Relaxed structures: amorphous Al0.9Sn0.1O1.13N0.28 on GaN

The learned potential PET-MAD made the insulator by melting and quenching. DFT then relaxed each cell, the stacks only partly.

A periodic stack with two interfaces, and hydrogen caps where the channel is cut (Al52Ga120H18N138O72Sn6), relaxed in r2SCAN:
406
Lattice="9.5674 5.5237 0 -9.5674 5.5237 0 0 0 47.7656" pbc="T T T"
Ga 3.167 5.51 0.002
Ga 6.4 5.528 -0.003
Ga 1.547 8.249 0.019
Ga 4.703 8.285 0.001
Ga 0.001 0.024 0.077
Ga 1.517 2.817 0.107
Ga -0.094 5.521 0.158
N 3.157 1.898 0.621
N -4.91 4.604 0.623
N 4.782 4.623 0.598
N 3.141 7.344 0.648
N -3.208 7.353 0.643
N 6.314 7.364 0.613
N -1.586 10.104 0.649
N 1.593 10.111 0.596
N -0.08 1.881 0.677
N -1.677 4.544 0.664
N 1.556 4.656 0.681
N -0.043 7.378 0.683
Ga -3.192 1.844 2.573
Ga 3.197 1.848 2.571
Ga -0.02 1.855 2.604
Ga -7.962 4.603 2.576
Ga -4.804 4.606 2.572
Ga -1.616 4.584 2.595
Ga 1.595 4.613 2.621
Ga 4.787 4.599 2.565
Ga -3.191 7.364 2.571
Ga -0.01 7.376 2.616
Ga 3.186 7.362 2.593
Ga -1.594 10.118 2.592
N 0 0 3.237
N -4.784 2.762 3.237
N -1.595 2.762 3.237
N 1.595 2.762 3.237
N 4.784 2.762 3.237
N -6.378 5.524 3.237
N -3.189 5.524 3.237
N 0 5.524 3.237
N 3.189 5.524 3.237
N 6.378 5.524 3.237
N -1.595 8.286 3.237
N 1.595 8.286 3.237
Ga 0 0 5.194
Ga -4.784 2.762 5.194
Ga -1.595 2.762 5.194
Ga 1.595 2.762 5.194
Ga 4.784 2.762 5.194
Ga -6.378 5.524 5.194
Ga -3.189 5.524 5.194
Ga 0 5.524 5.194
Ga 3.189 5.524 5.194
Ga 6.378 5.524 5.194
Ga -1.595 8.286 5.194
Ga 1.595 8.286 5.194
N -3.189 1.841 5.835
N 0 1.841 5.835
N 3.189 1.841 5.835
N -7.973 4.603 5.835
N -4.784 4.603 5.835
N -1.595 4.603 5.835
N 1.595 4.603 5.835
N 4.784 4.603 5.835
N 7.973 4.603 5.835
N -3.189 7.365 5.835
N 0 7.365 5.835
N 3.189 7.365 5.835
Ga -3.189 1.841 7.792
Ga 0 1.841 7.792
Ga 3.189 1.841 7.792
Ga -7.973 4.603 7.792
Ga -4.784 4.603 7.792
Ga -1.595 4.603 7.792
Ga 1.595 4.603 7.792
Ga 4.784 4.603 7.792
Ga 7.973 4.603 7.792
Ga -3.189 7.365 7.792
Ga 0 7.365 7.792
Ga 3.189 7.365 7.792
N 0 0 8.432
N -4.784 2.762 8.432
N -1.595 2.762 8.432
N 1.595 2.762 8.432
N 4.784 2.762 8.432
N -6.378 5.524 8.432
N -3.189 5.524 8.432
N 0 5.524 8.432
N 3.189 5.524 8.432
N 6.378 5.524 8.432
N -1.595 8.286 8.432
N 1.595 8.286 8.432
Ga 0 0 10.389
Ga -4.784 2.762 10.389
Ga -1.595 2.762 10.389
Ga 1.595 2.762 10.389
Ga 4.784 2.762 10.389
Ga -6.378 5.524 10.389
Ga -3.189 5.524 10.389
Ga 0 5.524 10.389
Ga 3.189 5.524 10.389
Ga 6.378 5.524 10.389
Ga -1.595 8.286 10.389
Ga 1.595 8.286 10.389
N -3.189 1.841 11.029
N 0 1.841 11.029
N 3.189 1.841 11.029
N -7.973 4.603 11.029
N -4.784 4.603 11.029
N -1.595 4.603 11.029
N 1.595 4.603 11.029
N 4.784 4.603 11.029
N 7.973 4.603 11.029
N -3.189 7.365 11.029
N 0 7.365 11.029
N 3.189 7.365 11.029
H -3.189 1.841 12.049
H 0 1.841 12.049
H 3.189 1.841 12.049
H -7.973 4.603 12.049
H -1.595 4.603 12.049
H 4.784 4.603 12.049
H -3.189 7.365 12.049
H 0 7.365 12.049
H 3.189 7.365 12.049
H -3.189 1.841 16.009
H 0 1.841 16.009
H 3.189 1.841 16.009
H -7.973 4.603 16.009
H -1.595 4.603 16.009
H 4.784 4.603 16.009
H -3.189 7.365 16.009
H 0 7.365 16.009
H 3.189 7.365 16.009
N -3.189 1.841 17.029
N 0 1.841 17.029
N 3.189 1.841 17.029
N -7.973 4.603 17.029
N -4.784 4.603 17.029
N -1.595 4.603 17.029
N 1.595 4.603 17.029
N 4.784 4.603 17.029
N 7.973 4.603 17.029
N -3.189 7.365 17.029
N 0 7.365 17.029
N 3.189 7.365 17.029
Ga 0 0 17.669
Ga -4.784 2.762 17.669
Ga -1.595 2.762 17.669
Ga 1.595 2.762 17.669
Ga 4.784 2.762 17.669
Ga -6.378 5.524 17.669
Ga -3.189 5.524 17.669
Ga 0 5.524 17.669
Ga 3.189 5.524 17.669
Ga 6.378 5.524 17.669
Ga -1.595 8.286 17.669
Ga 1.595 8.286 17.669
N 0 0 19.626
N -4.784 2.762 19.626
N -1.595 2.762 19.626
N 1.595 2.762 19.626
N 4.784 2.762 19.626
N -6.378 5.524 19.626
N -3.189 5.524 19.626
N 0 5.524 19.626
N 3.189 5.524 19.626
N 6.378 5.524 19.626
N -1.595 8.286 19.626
N 1.595 8.286 19.626
Ga -3.189 1.841 20.266
Ga 0 1.841 20.266
Ga 3.189 1.841 20.266
Ga -7.973 4.603 20.266
Ga -4.784 4.603 20.266
Ga -1.595 4.603 20.266
Ga 1.595 4.603 20.266
Ga 4.784 4.603 20.266
Ga 7.973 4.603 20.266
Ga -3.189 7.365 20.266
Ga 0 7.365 20.266
Ga 3.189 7.365 20.266
N -3.189 1.841 22.223
N 0 1.841 22.223
N 3.189 1.841 22.223
N -7.973 4.603 22.223
N -4.784 4.603 22.223
N -1.595 4.603 22.223
N 1.595 4.603 22.223
N 4.784 4.603 22.223
N 7.973 4.603 22.223
N -3.189 7.365 22.223
N 0 7.365 22.223
N 3.189 7.365 22.223
Ga 0 0 22.863
Ga -4.784 2.762 22.863
Ga -1.595 2.762 22.863
Ga 1.595 2.762 22.863
Ga 4.784 2.762 22.863
Ga -6.378 5.524 22.863
Ga -3.189 5.524 22.863
Ga 0 5.524 22.863
Ga 3.189 5.524 22.863
Ga 6.378 5.524 22.863
Ga -1.595 8.286 22.863
Ga 1.595 8.286 22.863
N 0 0 24.82
N -4.784 2.762 24.82
N -1.595 2.762 24.82
N 1.595 2.762 24.82
N 4.784 2.762 24.82
N -6.378 5.524 24.82
N -3.189 5.524 24.82
N 0 5.524 24.82
N 3.189 5.524 24.82
N 6.378 5.524 24.82
N -1.595 8.286 24.82
N 1.595 8.286 24.82
Ga -7.966 4.601 25.438
Ga 7.976 4.611 25.437
Ga -3.193 7.36 25.437
Ga 0.007 1.844 25.461
Ga -3.176 1.852 25.483
Ga -4.779 4.588 25.46
Ga -1.584 4.603 25.489
Ga 1.599 4.608 25.479
Ga 4.796 4.615 25.464
Ga -6.391 7.355 25.465
Ga 0.001 7.365 25.461
Ga 3.203 7.363 25.484
N 0.071 1.837 27.382
N -3.098 1.873 27.421
N -4.73 4.538 27.4
N -7.913 4.571 27.355
N 1.631 4.643 27.439
N 4.858 4.628 27.434
N -6.382 7.327 27.426
N -3.209 7.349 27.395
N -0.004 7.393 27.428
N -1.554 10.13 27.362
N -1.537 4.643 27.476
N 3.244 7.34 27.459
Ga 4.754 2.774 27.953
Ga -9.499 5.498 27.991
Ga -6.325 5.452 28.033
Ga -3.184 5.502 28.003
Ga -1.622 8.31 27.968
Ga 1.632 8.276 28.019
Ga -1.467 2.778 28.124
Ga 1.617 2.788 28.108
Ga 3.249 5.508 28.084
Ga 0.054 5.593 28.114
Ga 6.485 5.568 28.067
Ga 4.861 8.224 28.15
O -6.267 4.912 29.824
O -2.142 8.497 29.777
O 4.583 2.71 29.851
O -3.559 5.709 29.881
O 6.942 5.815 29.869
O 1.592 8.24 29.858
N 0.188 10.902 29.873
N -1.147 2.792 30.017
N 1.575 2.977 30.024
O 3.484 5.302 29.979
O 0.158 5.754 30.032
N 5.073 8.088 30.095
Al -3.48 7.452 30.379
Al 0.345 1.58 30.528
Al -4.684 4.401 30.625
Al 1.619 9.896 30.615
Al -1.426 10.086 30.622
Al -2.71 1.956 30.676
Al 3.222 3.597 30.664
Al 0.091 4.091 30.75
Al 3.913 6.753 30.999
Al 0.672 7.18 31.178
O -0.171 8.789 31.486
O 2.307 6.909 31.906
O -7.304 4.856 32.134
O -3.493 7.612 32.099
O 0.506 1.258 32.208
O 7.281 4.64 32.19
O -2.308 1.961 32.365
O 3.358 3.377 32.443
O -4.39 4.336 32.359
O 4.722 6.361 32.51
N 0.253 4.001 32.558
O -0.688 6.597 32.622
Sn -1.644 8.36 32.855
Al -5.943 4.583 33.179
Al -4.946 7.792 33.166
Al -0.565 2.212 33.364
Al 6.589 6.141 33.445
Al -7.869 6.255 33.507
Al 3.229 6.772 33.507
Al 1.828 3.782 33.604
Al -0.676 5.135 33.653
N -5.963 6.376 33.815
N 3.595 8.514 34.11
O -1.225 0.717 34.163
Al -3.829 3.463 34.253
O -1.98 3.991 34.261
O 2.379 5.377 34.342
N 1.132 2.289 34.492
O 5.81 4.909 34.536
O 1.211 10.293 34.493
O -3.843 7.786 34.618
O -1.323 8.887 34.687
O 5.99 7.346 34.829
Al -0.466 10.568 35.186
O -4.324 4.792 35.329
Al -4.814 6.447 35.298
O -0.089 5.248 35.352
Al -2.928 9.177 35.49
Sn 2.429 9.054 35.739
O 1.165 7.61 35.917
Al -1.315 4.102 36.029
Al 1.55 5.919 36.116
Sn 5.388 5.951 36.284
Al 0.941 1.928 36.354
O 7.717 4.896 36.442
O -9.018 5.68 36.663
O 3.398 6.239 36.663
N -0.65 2.641 36.817
O 5.466 3.815 36.799
O -2.653 4.275 37.148
O -4.668 6.609 37.059
O 2.281 2.539 37.277
N -5.967 3.798 37.394
Al -4.355 4.789 37.358
O 1.305 5.212 37.817
Al -0.642 10.531 37.758
Al -4.489 8.128 37.968
Sn -2.076 2.352 38.149
N 5.655 6.916 38.058
Al 2.294 3.815 38.411
Sn 3.676 7.532 38.385
O -0.315 9.015 38.413
O 4.01 3.61 39.001
O 8.24 6.01 39.005
O -3.973 5.016 39.145
O -0.938 6.447 39.415
N -3.193 7.961 39.436
Al -1.274 8.2 39.51
Al 0.895 5.873 39.59
O 2.271 7.007 39.629
Al -2.747 6.159 39.761
O -2.027 3.056 39.948
O 1.605 4.166 40.046
Al 5.146 3.548 40.38
Al -3.479 3.847 40.433
Al 7.662 5.393 40.482
O -4.766 2.813 40.926
O 6.022 4.955 41.044
O -1.095 9.301 41.062
O 1.177 1.39 41.351
N -2.693 5.296 41.396
O 0.45 6.064 41.511
O 4.09 2.988 41.65
Sn 1.992 3.126 41.735
O 7.871 6.369 41.895
Al -0.946 5.047 42.111
O -0.138 3.517 42.241
Al -0.264 1.768 42.258
Al 4.521 7.982 42.588
Al 6.453 5.47 42.806
Al 1.368 6.809 42.82
Al -0.737 9.273 42.767
Al -3.45 5.359 43.059
N 2.977 7.425 43.311
Al 4.407 2.839 43.455
O -4.19 3.807 43.522
O 5.753 6.9 43.55
O 0.041 7.944 43.484
O 5.77 3.978 43.575
O -4.542 6.652 43.576
O -1.746 5.33 43.736
N 2.562 3.052 43.772
O 0.114 1.378 43.935
O 8.003 4.814 43.852
O 1.025 5.721 44.201
Al -3.676 2.682 44.861
Al 1.963 4.382 44.936
Al -1.188 0.811 45.11
Al 1.541 1.551 45.065
Al 2.987 7.176 45.129
Al -0.05 7.139 45.174
Al -2.928 9.261 45.189
Al -1.82 4.657 45.373
Al -4.713 6.469 45.364
N -1.943 2.699 45.64
O -6.502 6.153 45.781
O -1.456 8.249 45.815
N -4.423 8.254 45.787
N -3.493 5.209 45.903
O 3.029 5.499 45.881
O 1.475 7.814 45.948
O 4.466 7.926 45.905
O 1.36 3.079 46.04
O 6.902 5.398 45.952
O 0.262 0.429 46.078
O -0.542 5.657 46.129
Ga -1.685 2.734 47.637
Ga 4.79 2.794 47.633
Ga -3.272 5.495 47.745
Ga -6.458 5.602 47.676
Ga -1.623 8.253 47.74

A periodic stack with two interfaces, and hydrogen caps where the channel is cut (Al52Ga120H18N138O72Sn6), relaxed in r2SCAN:
406
Lattice="9.5674 5.5237 0 -9.5674 5.5237 0 0 0 48.0071" pbc="T T T"
Ga 0.021 5.5 0.023
Ga 0.071 10.995 0.005
Ga 1.625 2.737 0.053
Ga 3.226 5.472 0.143
Ga -4.749 8.251 0.127
Ga -1.611 8.307 0.061
N 0.013 1.82 0.581
N -3.165 1.876 0.634
N -4.777 4.562 0.578
N -1.595 4.591 0.586
N 7.998 4.629 0.642
N -6.37 7.288 0.606
N -0.01 7.347 0.618
N 1.641 10.051 0.625
N 1.607 4.575 0.7
N 4.85 4.584 0.676
N -3.172 7.327 0.688
N 3.21 7.329 0.65
Ga -4.785 4.596 2.535
Ga -0.009 1.839 2.567
Ga -3.189 1.85 2.563
Ga -1.604 4.6 2.555
Ga 1.594 4.602 2.625
Ga 4.804 4.606 2.609
Ga 7.971 4.614 2.578
Ga -6.379 7.343 2.579
Ga -3.184 7.353 2.612
Ga 0.001 7.366 2.583
Ga 3.197 7.372 2.588
Ga 1.607 10.116 2.571
N 0 0 3.237
N -4.784 2.762 3.237
N -1.595 2.762 3.237
N 1.595 2.762 3.237
N 4.784 2.762 3.237
N -6.378 5.524 3.237
N -3.189 5.524 3.237
N 0 5.524 3.237
N 3.189 5.524 3.237
N 6.378 5.524 3.237
N -1.595 8.286 3.237
N 1.595 8.286 3.237
Ga 0 0 5.194
Ga -4.784 2.762 5.194
Ga -1.595 2.762 5.194
Ga 1.595 2.762 5.194
Ga 4.784 2.762 5.194
Ga -6.378 5.524 5.194
Ga -3.189 5.524 5.194
Ga 0 5.524 5.194
Ga 3.189 5.524 5.194
Ga 6.378 5.524 5.194
Ga -1.595 8.286 5.194
Ga 1.595 8.286 5.194
N -3.189 1.841 5.835
N 0 1.841 5.835
N 3.189 1.841 5.835
N -7.973 4.603 5.835
N -4.784 4.603 5.835
N -1.595 4.603 5.835
N 1.595 4.603 5.835
N 4.784 4.603 5.835
N 7.973 4.603 5.835
N -3.189 7.365 5.835
N 0 7.365 5.835
N 3.189 7.365 5.835
Ga -3.189 1.841 7.792
Ga 0 1.841 7.792
Ga 3.189 1.841 7.792
Ga -7.973 4.603 7.792
Ga -4.784 4.603 7.792
Ga -1.595 4.603 7.792
Ga 1.595 4.603 7.792
Ga 4.784 4.603 7.792
Ga 7.973 4.603 7.792
Ga -3.189 7.365 7.792
Ga 0 7.365 7.792
Ga 3.189 7.365 7.792
N 0 0 8.432
N -4.784 2.762 8.432
N -1.595 2.762 8.432
N 1.595 2.762 8.432
N 4.784 2.762 8.432
N -6.378 5.524 8.432
N -3.189 5.524 8.432
N 0 5.524 8.432
N 3.189 5.524 8.432
N 6.378 5.524 8.432
N -1.595 8.286 8.432
N 1.595 8.286 8.432
Ga 0 0 10.389
Ga -4.784 2.762 10.389
Ga -1.595 2.762 10.389
Ga 1.595 2.762 10.389
Ga 4.784 2.762 10.389
Ga -6.378 5.524 10.389
Ga -3.189 5.524 10.389
Ga 0 5.524 10.389
Ga 3.189 5.524 10.389
Ga 6.378 5.524 10.389
Ga -1.595 8.286 10.389
Ga 1.595 8.286 10.389
N -3.189 1.841 11.029
N 0 1.841 11.029
N 3.189 1.841 11.029
N -7.973 4.603 11.029
N -4.784 4.603 11.029
N -1.595 4.603 11.029
N 1.595 4.603 11.029
N 4.784 4.603 11.029
N 7.973 4.603 11.029
N -3.189 7.365 11.029
N 0 7.365 11.029
N 3.189 7.365 11.029
H -3.189 1.841 12.049
H 0 1.841 12.049
H 3.189 1.841 12.049
H -7.973 4.603 12.049
H -1.595 4.603 12.049
H 4.784 4.603 12.049
H -3.189 7.365 12.049
H 0 7.365 12.049
H 3.189 7.365 12.049
H -3.189 1.841 16.009
H 0 1.841 16.009
H 3.189 1.841 16.009
H -7.973 4.603 16.009
H -1.595 4.603 16.009
H 4.784 4.603 16.009
H -3.189 7.365 16.009
H 0 7.365 16.009
H 3.189 7.365 16.009
N -3.189 1.841 17.029
N 0 1.841 17.029
N 3.189 1.841 17.029
N -7.973 4.603 17.029
N -4.784 4.603 17.029
N -1.595 4.603 17.029
N 1.595 4.603 17.029
N 4.784 4.603 17.029
N 7.973 4.603 17.029
N -3.189 7.365 17.029
N 0 7.365 17.029
N 3.189 7.365 17.029
Ga 0 0 17.669
Ga -4.784 2.762 17.669
Ga -1.595 2.762 17.669
Ga 1.595 2.762 17.669
Ga 4.784 2.762 17.669
Ga -6.378 5.524 17.669
Ga -3.189 5.524 17.669
Ga 0 5.524 17.669
Ga 3.189 5.524 17.669
Ga 6.378 5.524 17.669
Ga -1.595 8.286 17.669
Ga 1.595 8.286 17.669
N 0 0 19.626
N -4.784 2.762 19.626
N -1.595 2.762 19.626
N 1.595 2.762 19.626
N 4.784 2.762 19.626
N -6.378 5.524 19.626
N -3.189 5.524 19.626
N 0 5.524 19.626
N 3.189 5.524 19.626
N 6.378 5.524 19.626
N -1.595 8.286 19.626
N 1.595 8.286 19.626
Ga -3.189 1.841 20.266
Ga 0 1.841 20.266
Ga 3.189 1.841 20.266
Ga -7.973 4.603 20.266
Ga -4.784 4.603 20.266
Ga -1.595 4.603 20.266
Ga 1.595 4.603 20.266
Ga 4.784 4.603 20.266
Ga 7.973 4.603 20.266
Ga -3.189 7.365 20.266
Ga 0 7.365 20.266
Ga 3.189 7.365 20.266
N -3.189 1.841 22.223
N 0 1.841 22.223
N 3.189 1.841 22.223
N -7.973 4.603 22.223
N -4.784 4.603 22.223
N -1.595 4.603 22.223
N 1.595 4.603 22.223
N 4.784 4.603 22.223
N 7.973 4.603 22.223
N -3.189 7.365 22.223
N 0 7.365 22.223
N 3.189 7.365 22.223
Ga 0 0 22.863
Ga -4.784 2.762 22.863
Ga -1.595 2.762 22.863
Ga 1.595 2.762 22.863
Ga 4.784 2.762 22.863
Ga -6.378 5.524 22.863
Ga -3.189 5.524 22.863
Ga 0 5.524 22.863
Ga 3.189 5.524 22.863
Ga 6.378 5.524 22.863
Ga -1.595 8.286 22.863
Ga 1.595 8.286 22.863
N 0 0 24.82
N -4.784 2.762 24.82
N -1.595 2.762 24.82
N 1.595 2.762 24.82
N 4.784 2.762 24.82
N -6.378 5.524 24.82
N -3.189 5.524 24.82
N 0 5.524 24.82
N 3.189 5.524 24.82
N 6.378 5.524 24.82
N -1.595 8.286 24.82
N 1.595 8.286 24.82
Ga 4.783 4.603 25.427
Ga -0.008 7.366 25.434
Ga 3.181 1.846 25.458
Ga -3.204 1.852 25.48
Ga -0.008 1.858 25.512
Ga -7.977 4.615 25.479
Ga -4.778 4.605 25.494
Ga -1.608 4.598 25.466
Ga 1.597 4.61 25.468
Ga -3.183 7.36 25.458
Ga 3.194 7.373 25.461
Ga -1.582 10.121 25.452
N 3.156 1.884 27.406
N -1.644 4.602 27.42
N 4.783 4.604 27.368
N 1.598 4.665 27.44
N -3.184 7.374 27.411
N -0.037 7.368 27.363
N 3.159 7.402 27.405
N 6.292 7.374 27.432
N -1.557 10.12 27.397
N -0.037 1.919 27.517
N -7.995 4.649 27.472
N -4.782 4.642 27.465
Ga 6.385 5.506 27.939
Ga 4.781 2.774 27.969
Ga -0.047 5.536 27.98
Ga 3.24 5.57 28.017
Ga 1.538 8.297 27.973
Ga -0.029 0.05 28.11
Ga 1.599 2.842 28.109
Ga -6.381 5.573 28.066
Ga -3.191 5.559 28.11
Ga -1.589 8.29 28.071
Ga -1.728 2.789 28.155
Ga 4.698 8.33 28.194
O 6.649 5.343 29.753
O -0.294 5.507 29.839
O 1.288 8.073 29.801
O -4.596 8.233 29.83
O 2.032 3.147 29.928
O 3.556 5.627 29.88
O -6.302 5.869 29.887
O -1.557 7.945 29.925
O -0.285 0.289 29.957
N -2.158 2.865 30.062
O -3.007 5.688 30.068
N 4.29 8.533 30.055
Al -1.599 4.566 30.689
Al 7.697 6.595 30.688
Al -0.003 7.145 30.693
Al -3.171 7.448 30.68
Al 3.259 2.005 30.813
Al 2.72 7.711 30.834
Al 2.353 4.731 30.889
Al -3.809 2.686 31.09
Al -5.457 4.8 31.147
Sn 5.317 4.732 31.212
Al 0.459 0.31 31.555
N 1.617 6.263 31.67
O 3.571 3.744 31.8
O -5.004 6.589 31.808
N 6.073 6.553 31.887
O 2.755 9.292 31.863
O 1.912 1.236 31.974
O -0.764 1.445 32.1
O -4.052 4.092 32.222
N -3.209 8.689 32.214
N -0.99 4.518 32.434
O -0.687 7.333 32.418
O 0.084 9.82 32.431
Al 0.263 5.864 33.02
Al -1.47 8.915 33.087
Al -0.773 2.833 33.193
Al -4.561 7.647 33.172
Al 1.657 9.334 33.182
Al 1.979 1.48 33.737
Al 6.424 6.559 33.732
O -2.364 2.628 33.993
Sn -2.984 4.607 33.961
O 3.488 2.261 34.141
O -3.468 6.621 34.129
O 0.695 2.635 34.231
O 7.661 5.349 34.173
O -7.758 5.312 34.255
O 1.266 5.375 34.465
N 4.889 6.169 34.62
N 1.905 8.217 34.572
O -1.545 8.552 34.881
O -1.314 5.018 35.015
Sn 2.933 6.543 35.03
Al 0.839 3.967 35.526
Al -2.854 7.564 35.56
Al 1.699 9.686 35.629
O 5.332 3.224 35.699
Al -1.411 10.168 35.734
Al 3.681 2.564 35.949
O -3.974 4.45 35.865
Al 5.25 4.998 35.986
O -5.948 6.53 36.547
O 0.198 10.085 36.542
N 2.496 3.915 36.595
N 3.415 5.191 36.659
O -0.25 3.473 36.806
O 6.842 5.151 36.841
Sn -2.04 4.864 36.885
O -6.899 4.081 37.044
Al -5.332 5.009 37.036
O -2.487 6.76 36.998
Al 1.202 9.83 38.128
Al -0.849 2.718 38.393
Al 1.753 3.983 38.466
N -2.263 3.886 38.552
Al 3.664 5.8 38.583
Al 7.015 5.378 38.73
O 1.435 5.696 38.74
O -1.13 0.967 38.839
O -4.982 5.087 38.767
O 3.466 4.072 39.139
N 3.334 7.506 39.117
O 0.499 8.569 39.111
O -7.843 5.587 39.159
O 5.48 6.149 39.183
N 0.68 2.86 39.373
O -2.479 9.322 39.372
Al 1.647 7.232 39.61
Al -3.386 4.801 39.683
Al -6.211 5.681 39.953
Al 0.455 1.101 40.126
Al 4.775 7.545 40.182
O -3.183 6.403 40.255
Al -2.948 8.092 40.513
Al 3.454 3.279 40.723
O -3.735 3.394 40.743
O -6.618 7.142 40.798
Al -0.034 8.933 40.847
O 0.076 10.632 41.158
Sn 0.023 3.909 41.326
O -5.84 4.765 41.422
O 1.324 7.81 41.355
O 5.103 3.138 41.459
O 2.295 4.294 41.584
O -1.486 8.222 41.564
O -0.088 1.894 41.673
O 4.126 7.519 41.895
Al -4.666 3.576 42.291
Al 2.537 7.796 42.715
Al -0.236 0.499 42.828
Al -6.565 5.622 42.842
Al -4.705 8.099 43.141
Al 2.273 4.69 43.275
Al -1.354 8.185 43.334
O -5.246 6.511 43.514
O -8.114 6.091 43.581
N -6.632 3.85 43.734
O 0.762 4.008 43.847
N -0.379 9.724 43.763
O -1.641 1.158 43.894
O -3.805 3.519 43.853
O 3.658 3.712 43.917
O -3.111 8.155 43.921
N 2.327 6.423 43.957
O -0.657 6.843 44.081
Al -8.057 4.736 44.84
Al -2.846 2.093 45.027
Al -5.194 4.102 45.029
Al 0.715 6.563 45.013
Sn 8.017 4.93 45.223
Al 0.177 3.661 45.428
Al 3.296 6.943 45.505
Al 3.361 3.614 45.649
Al -3.285 7.451 45.576
O -1.402 2.949 46.003
O -6.492 5.037 46.02
N 4.739 8.053 45.985
O -3.468 5.791 46.117
N 6.593 5.969 46.087
O 1.739 2.98 46.187
O 0.211 5.294 46.191
O 1.692 7.68 46.156
O -4.808 8.252 46.246
O 0.288 10.718 46.182
O 3.358 5.298 46.281
O -1.963 8.443 46.266
Ga -1.589 2.75 47.917
Ga -6.364 5.43 47.852
Ga -3.205 5.509 47.921
Ga 6.403 5.576 47.904
Ga 4.802 8.236 47.885
Ga 1.608 8.206 47.976
